Relaxed structures from a DFT study of a free-standing 0.69 nm thick (111) film of Al (Fm-3m); 3 atomic layers, with 7.3 F atoms/nm² adsorbed in an ordered layer on the top face

They can include metastable forms, forms that only their symmetry keeps from distorting, and reference structures, such as a clean host or a free molecule. Many lattices were held, and may come from another functional.

A film (6 Al and 1 F atoms), relaxed in PBEsol:
7
Lattice="4.2303 2.4424 0 -1.4101 2.4424 0 0 0 19.6" pbc="T T F"
Al 3.115 1.802 6.983
Al 0.308 1.811 7.321
Al 2.86 3.284 9.306
Al 1.497 0.869 9.882
Al 3.754 2.171 11.646
Al 0.961 2.187 12.467
F 1.641 0.952 13.73

A film (6 Al and 1 F atoms), relaxed in PBEsol:
7
Lattice="4.2303 2.4424 0 -1.4101 2.4424 0 0 0 19.6" pbc="T T F"
Al 0.536 1.722 7.11
Al 1.959 4.172 7.498
Al 0.23 3.171 9.444
Al 3.098 3.194 10.052
Al 1.107 2.045 11.79
Al 2.554 4.483 12.62
F 3.241 3.244 13.881

A film (6 Al and 1 F atoms), relaxed in PBEsol:
7
Lattice="4.2303 2.4424 0 -1.4101 2.4424 0 0 0 19.6" pbc="T T F"
Al 3.346 1.957 6.996
Al 0.539 1.965 7.446
Al 2.958 3.361 9.342
Al 1.591 0.943 9.997
Al 3.809 2.223 11.693
Al 1.014 2.235 12.545
F 1.701 1.002 13.804

A film (6 Al and 1 F atoms), relaxed in PBEsol:
7
Lattice="4.2303 2.4424 0 -1.4101 2.4424 0 0 0 19.6" pbc="T T F"
Al 3.372 1.951 6.952
Al 0.565 1.959 7.348
Al 3.05 3.394 9.288
Al 1.686 0.978 9.902
Al 3.927 2.272 11.637
Al 1.131 2.284 12.474
F 1.814 1.05 13.734

A film (6 Al and 1 F atoms), relaxed in PBEsol:
7
Lattice="4.2303 2.4424 0 -1.4101 2.4424 0 0 0 19.6" pbc="T T F"
Al 3.453 2.097 7
Al 0.641 2.102 7.548
Al 2.908 3.411 9.363
Al 1.526 0.985 10.085
Al 3.698 2.239 11.73
Al 0.896 2.249 12.6
F 1.592 1.023 13.856

A film (6 Al and 1 F atoms), relaxed in r2SCAN:
7
Lattice="4.2303 2.4424 0 -1.4101 2.4424 0 0 0 19.6" pbc="T T F"
Al 3.614 2.19 7.004
Al 0.793 2.19 7.621
Al 2.907 3.41 9.345
Al 1.497 0.968 10.133
Al 3.613 2.189 11.694
Al 0.793 2.19 12.574
F 1.498 0.968 13.809

A film (6 Al and 1 F atoms), relaxed in PBEsol:
7
Lattice="4.2303 2.4424 0 -1.4101 2.4424 0 0 0 19.6" pbc="T T F"
Al 0.077 1.601 7.444
Al 1.479 4.036 7.363
Al 2.91 3.193 9.661
Al 0.119 3.168 9.808
Al 1.572 2.392 12.044
Al 4.182 2.47 11.999
F 0.623 1.303 13.304

A film (6 Al and 1 F atoms), relaxed in r2SCAN:
7
Lattice="4.2303 2.4424 0 -1.4101 2.4424 0 0 0 19.6" pbc="T T F"
Al 1.485 4.031 7.395
Al 0.087 1.594 7.475
Al 2.905 3.196 9.665
Al 0.116 3.166 9.825
Al 1.579 2.395 12.026
Al 4.157 2.488 11.981
F 0.632 1.293 13.256
